Relaxed surfaces of CuGaSi2O6 (C2/c)

Miller indices refer to the conventional cell with roughly a = 10.7 Å, b = 11.0 Å, c = 5.3 Å, beta = 119.6°. A slab's termination, or an adsorbate's site, needn't be the most stable one. Unless it was free, the lattice is the bulk crystal's, which may come from another functional.

A (11-1) slab (6 Cu, 6 Ga, 36 O and 12 Si atoms), relaxed in r2SCAN with the first 20 atoms held:
60
Lattice="7.6744 0 0 2.0583 7.39 0 0 0 27.1419" pbc="T T F"
Cu 3.187 2.414 11.831
Si 4.918 6.326 11.874
O 7.952 3.738 12.043
O 3.597 7.302 11.995
O 4.549 4.826 12.289
O 6.477 0.462 12.818
O 6.061 6.889 12.879
O 4.383 2.07 13.212
Ga 0.471 0.35 13.465
Si 5.032 0.583 13.495
Si 8.099 3.544 13.647
Ga 4.985 3.777 13.677
O 1.073 2.057 13.93
O 6.654 3.666 14.324
O 1.454 4.629 14.263
O 2.966 6.692 14.853
O 5.179 0.389 15.099
O 3.918 4.215 15.147
Cu 2.269 1.713 15.311
Si 2.596 5.192 15.268
O 9.231 5.908 7.368
O 6.343 1.266 7.598
Cu 0.53 0.796 7.715
O 2.276 3.331 7.727
O 6.265 6.088 7.92
Ga 7.878 6.826 8.11
O 2.292 0.437 8.279
Si 2.243 4.817 8.323
O 3.764 5.286 8.672
Si 4.948 6.37 8.788
Ga 2.895 2.075 8.853
Si 6.071 1.779 9.157
O 4.584 2.303 9.378
O 7.11 2.887 9.714
O 8.978 4.794 9.723
O 6.19 0.259 9.832
O 5.405 6.471 10.344
O 1.94 2.398 10.463
Si 8.391 3.481 10.502
Cu 2.167 7.319 10.735
Cu 5.348 4.199 16.407
Si 4.74 0.646 16.64
O 3.516 1.729 16.679
O 2.11 5.046 16.798
O 6.941 3.868 17.31
O 6.021 1.24 17.428
O 6.211 6.724 17.419
O 0.872 1.824 17.764
Si 7.06 2.349 17.985
Ga 2.562 2.052 18.289
Si 2.567 5.147 18.354
O 3.751 6.231 18.47
Si 5.272 6.701 18.819
O 3.164 3.69 18.863
Ga 7.311 4.691 19.032
O 8.924 5.429 19.222
O 3.18 0.796 19.415
Cu 4.926 3.331 19.427
O 6.788 2.862 19.544
O 5.958 5.609 19.774
